Relaxed structures from a DFT study of these cases:
- a Si dangling bond (backed by one Ge, one O and one Si) with added S near the interface of HfO2/SiO2 on Si0.75Ge0.25(001) strained to Si
- a Si dangling bond (backed by one Ge, one O and one Si) near the interface of HfO2/SiO2 on Si0.75Ge0.25(001) strained to Si

They can include metastable forms and reference structures, such as a clean host or a free molecule. Learned potentials proposed many of the starting structures, and made any amorphous part.

A periodic cell (Ge22H3Hf33O130SSi100, charge +1), relaxed in r2SCAN:
289
Lattice="10.8885 0 0 0 10.8885 0 1.0626 -0.3853 38.1647" pbc="T T T"
O 2.845 2.756 0.095
O 8.308 8.134 0.143
Si 4.048 3.857 0.212
Si 9.476 9.266 0.188
Si 1.592 1.742 0.317
Si 1.999 7.049 0.277
Si 4.071 9.384 0.267
Si 7.203 6.974 0.391
Si 7.504 1.798 0.469
Si 9.145 3.567 0.471
Ge 2.824 0.047 1.533
Si 0.243 8.129 1.483
Si 8.517 0.049 1.62
Si 5.679 2.768 1.596
Si 3.069 5.5 1.628
Ge 5.585 8.175 1.623
Ge 8.3 5.379 1.723
Ge 0.063 2.746 1.757
Si 4.295 1.368 2.918
Si 9.808 6.781 2.94
Ge 7.021 9.613 2.949
Ge 1.557 4.202 2.977
Si 1.514 9.508 2.955
Si 6.912 4.082 3.123
Si 4.33 6.798 3.098
Si 9.762 1.285 3.164
Ge 2.93 2.726 4.339
Ge 8.399 8.151 4.325
Si 5.614 0.038 4.356
Si 8.341 2.703 4.415
Si 0.197 5.496 4.414
Si 2.9 8.184 4.358
Si 5.643 5.462 4.501
Si 0.253 10.83 4.454
Si 6.973 1.362 5.745
Si 1.56 6.825 5.746
Si 4.282 9.539 5.732
Si 1.589 1.353 5.779
Si 4.253 4.091 5.77
Si 9.735 4.084 5.755
Si 7.038 6.824 5.798
Si 9.736 9.504 5.756
Si 2.974 0.029 7.134
Ge 8.346 -0.018 7.12
Si 0.21 2.718 7.129
Ge 5.605 2.715 7.141
Si 8.408 5.464 7.14
Si 5.64 8.184 7.13
Ge 2.891 5.448 7.16
Ge 11.058 8.126 7.153
Si 9.744 1.353 8.487
Ge 7.004 4.127 8.52
Si 4.31 6.806 8.511
Ge 1.591 9.539 8.496
Si 6.977 9.52 8.532
Si 4.287 1.353 8.571
Si 1.538 4.054 8.553
Si 9.711 6.777 8.58
Si 11.062 -0.025 9.844
Si 5.676 0.015 9.926
Si 2.942 2.734 9.922
Ge 8.361 2.684 9.905
Si 11.086 5.419 9.927
Si 5.626 5.485 9.925
Ge 2.955 8.146 9.938
Si 8.316 8.163 9.904
Si 1.565 1.29 11.162
Si 9.685 9.539 11.233
Si 4.312 4.113 11.316
Si 9.69 4.085 11.254
Si 1.551 6.773 11.303
Si 6.961 6.841 11.303
Si 4.369 9.534 11.287
Si 7.003 1.344 11.359
Ge 11.052 2.607 12.492
Ge 2.901 -0.075 12.603
Si 10.999 8.142 12.568
Si 8.42 0.005 12.7
Si 5.676 2.75 12.716
Ge 8.282 5.424 12.655
Si 2.992 5.514 12.683
Ge 5.642 8.23 12.821
Ge 1.612 3.963 13.798
Si 1.469 9.414 13.939
Si 4.308 1.338 14.004
Si 9.712 6.787 13.986
Si 9.789 1.324 14.066
Si 6.983 4.085 14.18
Si 4.213 6.888 14.226
Ge 7.289 9.523 14.302
Si 10.978 5.181 15.051
Si 2.65 2.441 15.243
Si 5.489 10.671 15.194
Si 0.502 0.123 15.338
Si 8.753 2.991 15.332
Si 5.84 5.751 15.463
Si 2.439 7.923 15.471
Si 8.33 7.757 15.635
O 1.61 1.273 15.688
O 9.891 4.133 15.759
O 7.055 6.778 15.851
S 1.45 6.227 16.355
H 4.819 10.094 16.389
O 3.057 3.234 16.584
O 8.223 2.217 16.667
O 11.13 10.285 16.785
O 5.132 5.42 16.884
O 2.482 8.822 16.868
O 8.952 8.021 17.116
Si 1.24 9.427 17.772
O 6.482 3.546 18.014
Si 2.597 3.362 18.14
Si 7.867 2.717 18.177
O 1.06 3.923 18.244
O 10.057 5.894 18.206
Si 5.327 4.648 18.288
Si 9.807 7.481 18.41
O 11.199 8.301 18.467
O 9.229 3.465 18.67
O 2.716 1.899 18.782
O 3.83 4.223 18.773
Si 10.516 4.468 18.853
O 1.939 10.302 18.917
O 7.435 1.494 19.111
O 5.966 5.559 19.456
Si 2.076 0.794 19.757
O 8.979 7.727 19.804
O 0.582 1.34 20.101
O 6.676 10.071 20.144
Si 7.535 0.549 20.419
O 10.753 4.706 20.416
O 9.139 0.288 20.579
Si 6.394 5.188 20.982
O 2.948 0.583 21.085
Si 10.385 1.054 21.242
O 7.837 4.525 21.24
Si 9.192 7.995 21.4
Hf 5.999 8.808 21.488
O 5.282 4.159 21.6
O 6.391 6.666 21.67
O 10.371 8.955 21.731
O 7.08 1.212 21.809
O 3.253 5.756 21.827
Hf 9.716 4.467 22.023
O 4.148 8.23 22.038
O 10.016 2.425 22.096
O 9.319 6.583 22.247
O 7.859 8.581 22.231
O 2.853 3.141 22.349
O 1.549 7.697 22.309
Si 3.889 4.366 22.366
O 11.022 0.279 22.514
Si 3.013 7.186 22.532
O 5.389 10.283 22.745
Hf 3.153 1.038 23.001
O 11.296 4.825 23.319
Hf 0.688 9.23 23.288
Hf 7.582 6.645 23.508
O 2.577 9.949 23.464
Hf 6.579 0.852 23.708
O 4.913 1.972 23.763
O 1.577 1.815 23.908
O 3.839 4.608 24.02
O 6.471 5.014 23.978
Hf 10.427 1.534 24.147
O 8.861 4.863 24.116
O 8.401 1.979 24.178
O 3.347 7.21 24.207
O 5.879 7.622 24.201
Hf 1.845 3.83 24.346
Hf 4.435 9.194 24.292
O 11.462 7.822 24.821
Hf 10.43 6.029 24.91
O 10.63 10.589 24.902
O 8.733 7.451 24.958
Hf 5.04 5.927 25.147
O 6.215 10.149 25.057
O 3.711 0.346 25.214
Hf 7.498 3.607 25.178
O 10.993 3.082 25.428
O 1.381 5.479 25.642
O 6.581 1.668 25.723
Hf 4.547 2.203 25.905
O 2.716 3.007 26.065
O 5.588 4.014 26.088
Hf 2.156 7.316 26.172
O 3.715 8.775 26.192
O 6.701 6.265 26.483
O 3.761 6.025 26.67
O 8.596 9.761 26.69
O 9.785 5.985 26.78
Hf 6.811 -0.256 26.926
O 1.448 0.77 27.006
Hf 8.293 7.582 26.954
O 1.276 9.112 27.03
Hf 10.514 10.409 26.954
O 7.994 3.75 27.069
Hf 3.012 10.471 27.066
O 9.916 1.445 27.184
Hf 0.933 2.709 27.321
O 4.689 0.871 27.517
O 6.49 8.8 27.718
Hf 6.505 4.906 28.053
O 1.944 6.898 28.234
O 9.969 7.937 28.187
O 7.264 1.118 28.359
O 10.384 3.902 28.368
Hf 8.871 2.483 28.536
O 2.237 3.781 28.481
O 4.902 3.642 28.595
Hf 3.371 5.463 28.649
O 8.016 6.164 28.713
Hf 9.947 5.842 28.916
O 5.219 6.369 29.01
O 2.763 9.714 29.024
O 10.615 10.326 29.036
Hf 0.829 8.502 29.138
Hf 5.595 1.866 29.364
O 0.92 1.856 29.505
Hf 5.761 8.311 29.548
O 7.293 3.457 29.562
O 5.405 10.465 29.818
O 3.726 1.493 30.057
O 11.065 6.925 30.277
O 9.272 1.871 30.434
Hf 2.353 2.955 30.357
O 2.906 5.099 30.539
O 7.377 8.187 30.525
Hf 10.894 0.48 30.744
Hf 3.602 10.347 30.675
O 9.528 4.656 30.896
O 4.393 8.451 31.045
O 0.915 9.35 31.046
O 5.846 2.49 31.396
Hf 7.922 3.229 31.55
O 1.941 0.845 31.759
O 1.047 3.678 31.806
Si 10.568 4.492 32.111
Si 7.702 8.391 32.094
O 3.493 3.365 32.23
O 7.065 4.915 32.226
Hf 11.154 7.854 32.292
O 9.873 0.078 32.434
O 2.382 7.199 32.417
O 9.162 7.831 32.368
O 7.45 9.94 32.462
Hf 2.504 5.171 32.608
Si 4.824 2.586 32.667
O 7.798 1.694 32.792
O 11.223 5.8 32.783
O 6.489 7.578 32.91
O 3.207 9.824 32.857
O 4.256 1.105 33.05
Si 8.399 0.231 33.071
Si 2.743 0.461 33.144
O 4.713 5.928 33.093
Hf 4.045 7.937 33.11
O 9.747 3.57 33.209
Si 6.362 5.924 33.236
O 5.433 3.308 34.001
O 11.196 8.704 34.089
O 1.916 0.765 34.463
O 2.425 5.167 34.574
O 8.253 0.042 34.697
O 7.173 5.822 34.653
Si 9.966 3.417 34.866
O 3.407 7.585 34.974
O 11.494 2.87 35.213
O 8.779 2.488 35.419
O 9.627 4.894 35.418
O 9.251 7.451 35.4
O 3.477 2.529 35.49
Si 5.104 2.781 35.52
Si 10.752 8.116 35.511
Si 1.944 1.95 35.575
Si 8.479 6.041 35.601
Si 2.429 6.421 35.587
Si 7.793 1.22 35.698
O 6.181 1.549 35.666
O 11.813 6.956 35.892
O 5.438 3.775 36.779
O 10.806 9.195 36.764
O 1.846 1.259 37.044
O 2.842 5.841 37.059
O 7.864 5.966 37.109
O 8.111 0.749 37.207
H 5.79 9.576 37.231
H 10.72 3.632 37.33
O 4.019 7.901 37.967

A periodic cell (Ge22H3Hf33O130SSi100, net moment 1 μB), relaxed in r2SCAN:
289
Lattice="10.8885 0 0 0 10.8885 0 1.0626 -0.3853 38.1647" pbc="T T T"
O 2.843 2.745 0.077
O 8.308 8.121 0.126
Si 4.045 3.848 0.222
Si 9.472 9.258 0.199
Si 1.592 1.732 0.323
Si 1.995 7.042 0.289
Si 4.068 9.372 0.276
Si 7.201 6.967 0.4
Si 7.5 1.788 0.481
Si 9.141 3.557 0.481
Ge 2.824 0.037 1.537
Si 0.24 8.122 1.492
Si 8.511 0.037 1.628
Si 5.675 2.758 1.602
Si 3.065 5.489 1.633
Ge 5.584 8.164 1.628
Ge 8.299 5.373 1.728
Ge 0.064 2.735 1.759
Si 4.293 1.357 2.928
Ge 1.556 4.19 2.987
Si 9.806 6.772 2.952
Si 1.514 9.499 2.965
Ge 7.019 9.597 2.961
Si 6.913 4.072 3.128
Si 4.33 6.786 3.104
Si 9.763 1.274 3.168
Ge 2.929 2.714 4.346
Ge 8.399 8.14 4.336
Si 5.614 0.024 4.361
Si 8.341 2.692 4.42
Si 0.198 5.485 4.42
Si 2.902 8.172 4.364
Si 5.644 5.45 4.507
Si 0.252 10.82 4.463
Si 4.28 9.53 5.743
Si 1.587 1.344 5.79
Si 6.975 1.345 5.75
Si 4.254 4.079 5.778
Si 9.733 4.076 5.763
Si 1.561 6.815 5.752
Si 7.037 6.812 5.81
Si 9.735 9.493 5.767
Si 2.97 0.019 7.146
Ge 8.35 -0.026 7.134
Si 0.206 2.71 7.138
Ge 5.607 2.694 7.139
Si 5.641 8.176 7.139
Ge 2.895 5.438 7.165
Si 8.407 5.451 7.151
Ge 11.063 8.114 7.157
Si 9.745 1.348 8.506
Ge 6.998 4.104 8.523
Si 4.307 6.8 8.52
Ge 1.581 9.53 8.508
Si 6.976 9.512 8.546
Si 4.289 1.343 8.581
Si 1.537 4.048 8.558
Si 9.712 6.772 8.589
Si 5.673 0.004 9.942
Si 11.064 -0.029 9.866
Si 2.939 2.726 9.927
Ge 8.353 2.67 9.92
Si 11.089 5.414 9.933
Si 5.627 5.462 9.914
Ge 2.962 8.147 9.944
Si 8.321 8.155 9.913
Si 1.587 1.273 11.178
Si 4.313 4.105 11.32
Si 9.7 4.069 11.258
Si 1.553 6.776 11.306
Si 6.952 6.816 11.29
Si 4.364 9.524 11.303
Si 9.672 9.543 11.257
Si 6.997 1.331 11.385
Ge 11.059 2.587 12.491
Ge 2.953 -0.042 12.644
Ge 8.298 5.424 12.647
Si 11.011 8.155 12.575
Si 5.66 2.739 12.735
Si 2.991 5.512 12.682
Si 8.385 -0.02 12.75
Ge 5.673 8.193 12.786
Ge 1.593 3.977 13.795
Si 1.487 9.442 13.937
Si 9.698 6.819 13.986
Si 4.32 1.338 14.074
Si 9.776 1.326 14.07
Si 6.986 4.089 14.168
Si 4.227 6.896 14.206
Ge 7.142 9.514 14.312
Si 10.968 5.213 15.037
Si 2.649 2.465 15.232
Si 0.506 0.146 15.334
Si 8.763 3.014 15.325
Si 5.501 -0.11 15.435
Si 5.845 5.753 15.45
Si 2.464 7.952 15.461
Si 8.29 7.798 15.615
O 1.595 1.309 15.702
O 9.894 4.161 15.765
O 7.072 6.75 15.875
S 1.449 6.258 16.341
O 3.048 3.263 16.582
O 8.246 2.253 16.676
H 5.83 0.394 16.795
O 11.136 10.306 16.786
O 5.129 5.414 16.873
O 2.493 8.834 16.877
O 8.937 8.051 17.105
Si 1.243 9.439 17.76
O 6.48 3.556 18.045
Si 2.593 3.384 18.129
Si 7.875 2.74 18.175
O 10.046 5.92 18.209
O 1.056 3.944 18.258
Si 5.319 4.659 18.279
Si 9.795 7.511 18.385
O 11.189 8.327 18.468
O 9.225 3.492 18.699
O 2.71 1.92 18.781
O 3.825 4.237 18.78
Si 10.514 4.497 18.847
O 1.934 10.309 18.924
O 7.457 1.51 19.115
O 5.952 5.578 19.454
Si 2.071 0.808 19.741
O 8.974 7.75 19.799
O 0.578 1.355 20.098
O 6.674 10.09 20.145
Si 7.537 0.567 20.415
O 10.751 4.739 20.417
O 9.137 0.29 20.599
Si 6.381 5.2 20.973
O 2.94 0.603 21.079
Si 10.387 1.066 21.238
O 7.825 4.545 21.251
Si 9.184 8.006 21.391
Hf 5.995 8.818 21.47
O 5.274 4.169 21.601
O 6.374 6.675 21.672
O 7.076 1.228 21.808
O 3.246 5.771 21.828
O 10.354 8.969 21.751
Hf 9.711 4.482 22.008
O 10.015 2.437 22.097
O 4.145 8.246 22.056
O 9.313 6.596 22.246
O 7.846 8.586 22.224
O 1.543 7.713 22.311
O 2.841 3.158 22.35
Si 3.881 4.38 22.362
O 11.033 0.295 22.512
Si 3.006 7.198 22.534
O 5.392 10.289 22.739
Hf 3.142 1.05 22.989
O 11.288 4.836 23.32
Hf 0.683 9.245 23.288
Hf 7.574 6.65 23.497
O 2.575 9.964 23.465
Hf 6.573 0.863 23.698
O 4.904 1.978 23.757
O 1.574 1.828 23.913
O 3.833 4.618 24.019
O 6.463 5.02 23.982
Hf 10.423 1.549 24.138
O 8.853 4.875 24.118
O 8.396 1.99 24.178
O 3.337 7.218 24.21
O 5.874 7.625 24.21
Hf 1.838 3.843 24.343
Hf 4.434 9.201 24.283
O 11.454 7.836 24.823
Hf 10.422 6.042 24.904
O 10.623 10.604 24.9
O 8.721 7.459 24.956
Hf 5.034 5.934 25.149
O 6.212 10.158 25.053
O 3.708 0.356 25.219
Hf 7.495 3.617 25.176
O 10.986 3.092 25.429
O 1.372 5.491 25.641
O 6.574 1.677 25.718
Hf 4.54 2.21 25.898
O 2.711 3.019 26.066
O 5.582 4.022 26.093
Hf 2.151 7.327 26.17
O 3.71 8.784 26.189
O 6.694 6.274 26.489
O 3.754 6.033 26.671
O 8.592 9.77 26.688
O 9.778 5.997 26.777
Hf 6.807 -0.244 26.919
O 1.444 0.779 27.006
Hf 8.287 7.589 26.95
O 1.271 9.122 27.03
Hf 10.511 10.42 26.951
O 7.989 3.759 27.069
Hf 3.01 10.479 27.064
O 9.913 1.454 27.187
Hf 0.929 2.718 27.319
O 4.685 0.884 27.517
O 6.483 8.814 27.717
Hf 6.5 4.913 28.054
O 1.94 6.91 28.234
O 9.963 7.946 28.187
O 7.26 1.128 28.356
O 10.38 3.912 28.366
Hf 8.867 2.493 28.536
O 2.23 3.793 28.48
O 4.896 3.656 28.604
Hf 3.366 5.474 28.65
O 8.011 6.171 28.714
Hf 9.942 5.852 28.915
O 5.214 6.381 29.01
O 2.76 9.723 29.025
O 10.61 10.335 29.034
Hf 0.824 8.51 29.138
Hf 5.591 1.875 29.365
O 0.916 1.865 29.505
Hf 5.754 8.322 29.547
O 7.288 3.465 29.563
O 5.402 10.478 29.821
O 3.72 1.502 30.054
O 11.061 6.931 30.274
O 9.269 1.878 30.432
Hf 2.349 2.965 30.356
O 2.901 5.107 30.539
O 7.371 8.194 30.524
Hf 10.89 0.487 30.743
Hf 3.599 10.357 30.678
O 9.524 4.663 30.896
O 4.389 8.461 31.045
O 0.907 9.356 31.046
O 5.84 2.498 31.396
Hf 7.919 3.236 31.552
O 1.937 0.849 31.757
O 1.043 3.683 31.806
Si 10.564 4.497 32.112
Si 7.697 8.396 32.093
O 3.489 3.371 32.228
O 7.06 4.922 32.223
Hf 11.151 7.861 32.298
O 9.869 0.085 32.431
O 2.378 7.205 32.416
O 9.158 7.835 32.361
O 7.447 9.945 32.459
Hf 2.5 5.176 32.612
Si 4.82 2.592 32.67
O 7.793 1.697 32.785
O 11.22 5.805 32.782
O 6.485 7.583 32.91
O 3.2 9.828 32.857
O 4.25 1.108 33.039
Si 8.394 0.236 33.072
Si 2.737 0.466 33.145
O 4.709 5.934 33.091
Hf 4.04 7.942 33.116
O 9.742 3.574 33.208
Si 6.359 5.929 33.239
O 5.428 3.311 34.003
O 11.185 8.711 34.09
O 1.909 0.768 34.461
O 2.425 5.172 34.573
O 8.248 0.046 34.695
O 7.17 5.825 34.652
Si 9.963 3.418 34.87
O 3.401 7.587 34.973
O 11.491 2.87 35.208
O 8.772 2.488 35.41
O 9.622 4.897 35.413
O 9.245 7.452 35.392
O 3.472 2.529 35.478
Si 5.099 2.782 35.527
Si 10.744 8.12 35.517
Si 1.94 1.949 35.581
Si 8.474 6.043 35.608
Si 2.424 6.423 35.594
Si 7.789 1.22 35.705
O 6.177 1.547 35.658
O 11.806 6.954 35.877
O 5.436 3.773 36.781
O 10.804 9.192 36.768
O 1.846 1.253 37.041
O 2.832 5.841 37.062
O 7.859 5.963 37.109
O 8.111 0.749 37.207
H 5.786 9.559 37.235
H 10.705 3.611 37.331
O 4.017 7.888 37.965

A periodic cell (Ge22H3Hf33O130SSi100, charge -1), relaxed in r2SCAN:
289
Lattice="10.8885 0 0 0 10.8885 0 1.0626 -0.3853 38.1647" pbc="T T T"
O 2.842 2.752 0.066
O 8.311 8.123 0.115
Si 4.045 3.853 0.228
Si 9.473 9.262 0.205
Si 1.593 1.737 0.327
Si 1.994 7.048 0.297
Si 4.068 9.375 0.281
Si 7.202 6.973 0.403
Si 7.497 1.791 0.491
Si 9.138 3.558 0.486
Ge 2.824 0.043 1.539
Si 0.24 8.127 1.5
Si 8.508 0.038 1.637
Si 5.672 2.762 1.61
Si 3.064 5.493 1.639
Ge 5.585 8.168 1.631
Ge 8.298 5.378 1.73
Ge 0.064 2.74 1.761
Si 4.29 1.361 2.936
Ge 1.554 4.193 2.996
Si 9.804 6.776 2.959
Si 1.517 9.508 2.97
Ge 7.017 9.598 2.971
Si 6.913 4.078 3.134
Si 4.332 6.791 3.11
Si 9.764 1.279 3.173
Ge 8.399 8.143 4.348
Si 5.608 0.025 4.37
Ge 2.928 2.718 4.357
Si 8.343 2.698 4.426
Si 0.196 5.489 4.427
Si 2.908 8.183 4.369
Si 5.646 5.456 4.514
Si 0.254 10.827 4.47
Si 6.971 1.35 5.749
Si 1.56 6.83 5.747
Si 1.586 1.349 5.804
Si 4.254 4.086 5.784
Si 9.732 4.08 5.778
Si 7.038 6.814 5.824
Si 4.283 9.533 5.767
Si 9.736 9.501 5.774
Ge 8.348 -0.016 7.133
Ge 5.606 2.696 7.142
Si 2.963 0.022 7.166
Si 0.207 2.715 7.157
Ge 2.896 5.46 7.156
Si 8.407 5.455 7.17
Ge 11.063 8.12 7.162
Si 5.652 8.179 7.165
Si 9.733 1.349 8.518
Ge 6.995 4.099 8.533
Si 4.305 6.801 8.535
Ge 1.569 9.53 8.53
Si 4.29 1.35 8.59
Si 1.541 4.082 8.552
Si 9.719 6.78 8.602
Si 7.003 9.519 8.566
Si 5.681 0.005 9.944
Si 11.033 -0.036 9.885
Ge 8.355 2.678 9.94
Si 2.949 2.772 9.908
Si 5.62 5.449 9.925
Si 8.356 8.169 9.948
Si 11.094 5.427 9.952
Ge 2.958 8.149 9.959
Si 1.554 1.339 11.104
Si 9.697 4.086 11.277
Si 1.56 6.78 11.336
Si 6.958 6.812 11.268
Si 4.368 9.531 11.304
Si 7.001 1.325 11.397
Si 4.31 4.108 11.361
Si 9.703 9.528 11.355
Ge 2.94 0.069 12.522
Ge 11.052 2.595 12.499
Si 2.97 5.505 12.722
Ge 8.315 5.466 12.657
Si 11.089 8.153 12.689
Si 8.339 -0.037 12.804
Si 5.668 2.722 12.763
Ge 5.659 8.14 12.766
Ge 1.544 4 13.829
Si 1.636 9.552 13.91
Si 9.729 6.801 14.046
Si 4.291 1.313 14.062
Si 9.768 1.318 14.074
Si 7.002 4.102 14.156
Si 4.186 6.895 14.241
Ge 7.042 9.492 14.334
Si 2.64 2.48 15.217
Si 10.999 5.235 15.176
Si 0.539 0.158 15.31
Si 8.766 3.017 15.33
Si 5.842 5.755 15.44
Si 3.258 8.778 15.405
Si 5.07 10.407 15.382
Si 8.277 7.806 15.613
O 1.578 1.347 15.738
O 9.883 4.133 15.819
O 7.066 6.746 15.887
S 1.479 6.304 16.249
O 3.089 3.252 16.574
O 8.192 2.245 16.661
O 11.169 10.262 16.736
H 5.34 -0.015 16.774
O 5.152 5.385 16.87
O 2.604 8.902 16.937
O 8.921 8.058 17.114
Si 1.272 9.415 17.727
Si 2.596 3.383 18.103
O 6.466 3.531 18.112
Si 7.868 2.724 18.167
O 10.019 5.906 18.219
O 1.051 3.896 18.269
Si 5.309 4.648 18.28
Si 9.818 7.505 18.355
O 11.216 8.307 18.447
O 9.22 3.469 18.7
O 2.721 1.913 18.764
O 3.817 4.234 18.788
Si 10.514 4.48 18.812
O 1.865 10.31 18.945
O 7.481 1.477 19.104
O 5.935 5.584 19.458
Si 2.058 0.816 19.717
O 9.01 7.755 19.795
O 0.582 1.398 20.107
O 6.69 10.076 20.15
Si 7.552 0.556 20.409
O 10.745 4.72 20.397
O 9.148 0.282 20.624
Si 6.372 5.193 20.964
O 2.93 0.613 21.066
Si 10.399 1.074 21.238
O 7.819 4.551 21.265
Si 9.193 7.999 21.382
Hf 5.998 8.801 21.456
O 5.271 4.16 21.605
O 6.358 6.663 21.68
O 7.077 1.225 21.799
O 3.245 5.772 21.834
O 10.339 8.975 21.788
Hf 9.718 4.483 21.981
O 10.012 2.434 22.113
O 4.146 8.247 22.075
O 9.324 6.592 22.249
O 7.842 8.563 22.216
O 1.542 7.714 22.319
O 2.829 3.163 22.352
Si 3.878 4.378 22.359
O 11.062 0.305 22.508
Si 3.003 7.198 22.539
O 5.409 10.274 22.733
Hf 3.128 1.051 22.964
O 11.285 4.836 23.319
Hf 0.686 9.252 23.293
Hf 7.574 6.634 23.484
O 2.584 9.968 23.465
Hf 6.571 0.86 23.683
O 4.895 1.966 23.744
O 1.578 1.832 23.924
O 3.834 4.611 24.02
O 6.459 5.01 23.989
Hf 10.424 1.555 24.129
O 8.85 4.873 24.126
O 8.394 1.984 24.183
O 3.334 7.212 24.217
O 5.875 7.614 24.216
Hf 1.836 3.845 24.34
Hf 4.44 9.195 24.274
O 11.453 7.841 24.829
Hf 10.419 6.045 24.894
O 10.623 10.609 24.899
O 8.714 7.457 24.95
O 6.213 10.156 25.049
Hf 5.033 5.931 25.15
O 3.709 0.354 25.229
Hf 7.497 3.614 25.176
O 10.983 3.092 25.43
O 1.368 5.493 25.64
O 6.566 1.676 25.712
Hf 4.534 2.207 25.882
O 2.709 3.024 26.07
O 5.582 4.02 26.104
Hf 2.149 7.328 26.168
O 3.709 8.784 26.187
O 6.69 6.278 26.496
O 3.751 6.031 26.674
O 8.594 9.772 26.686
O 9.776 6.002 26.773
Hf 6.811 -0.237 26.909
Hf 8.287 7.589 26.941
Hf 10.513 10.423 26.947
O 1.445 0.781 27.011
O 1.273 9.126 27.033
O 7.988 3.76 27.072
Hf 3.014 10.482 27.061
O 9.914 1.455 27.192
Hf 0.93 2.721 27.314
O 4.682 0.898 27.52
O 6.479 8.826 27.716
Hf 6.499 4.916 28.055
O 1.938 6.912 28.235
O 9.964 7.95 28.183
O 7.258 1.134 28.353
O 10.38 3.916 28.365
Hf 8.867 2.497 28.535
O 2.227 3.799 28.482
O 4.892 3.672 28.623
Hf 3.368 5.478 28.652
O 8.013 6.172 28.715
Hf 9.944 5.857 28.908
O 5.213 6.392 29.012
O 2.763 9.724 29.028
O 10.61 10.338 29.035
Hf 0.824 8.514 29.137
Hf 5.588 1.88 29.362
O 0.915 1.869 29.509
Hf 5.753 8.332 29.544
O 7.288 3.466 29.565
O 5.401 10.488 29.826
O 3.718 1.508 30.056
O 11.058 6.936 30.274
O 9.268 1.88 30.433
Hf 2.349 2.971 30.356
O 2.896 5.114 30.541
O 7.37 8.203 30.521
Hf 10.89 0.491 30.742
Hf 3.597 10.363 30.68
O 9.525 4.664 30.896
O 4.392 8.469 31.047
O 0.907 9.359 31.047
O 5.839 2.502 31.398
Hf 7.918 3.239 31.552
O 1.937 0.851 31.758
O 1.043 3.685 31.809
Si 10.563 4.498 32.113
Si 7.697 8.4 32.09
O 3.489 3.376 32.229
O 7.059 4.926 32.221
Hf 11.151 7.865 32.298
O 9.869 0.089 32.432
O 2.378 7.209 32.417
O 9.158 7.839 32.357
O 7.449 9.948 32.461
Hf 2.499 5.18 32.614
Si 4.82 2.597 32.671
O 7.793 1.7 32.783
O 11.219 5.808 32.78
O 6.486 7.587 32.907
O 3.2 9.832 32.86
O 4.25 1.111 33.038
Si 8.395 0.24 33.075
Si 2.736 0.47 33.147
O 4.711 5.939 33.091
Hf 4.039 7.946 33.117
O 9.742 3.578 33.209
Si 6.36 5.933 33.239
O 5.429 3.315 34.004
O 11.181 8.717 34.089
O 1.908 0.773 34.461
O 2.428 5.179 34.574
O 7.171 5.83 34.65
O 8.248 0.052 34.696
Si 9.963 3.423 34.873
O 3.401 7.592 34.972
O 11.492 2.876 35.202
O 8.771 2.493 35.407
O 9.622 4.903 35.41
O 9.244 7.458 35.387
O 3.472 2.535 35.472
Si 5.1 2.788 35.531
Si 10.743 8.127 35.519
Si 1.941 1.954 35.584
Si 8.473 6.05 35.611
Si 2.425 6.428 35.599
Si 7.789 1.225 35.71
O 6.177 1.551 35.655
O 11.804 6.958 35.868
O 5.437 3.778 36.782
O 10.806 9.196 36.769
O 1.847 1.258 37.04
O 2.829 5.848 37.064
O 7.857 5.97 37.108
O 8.112 0.755 37.209
H 5.783 9.561 37.236
H 10.69 3.603 37.327
O 4.017 7.891 37.964
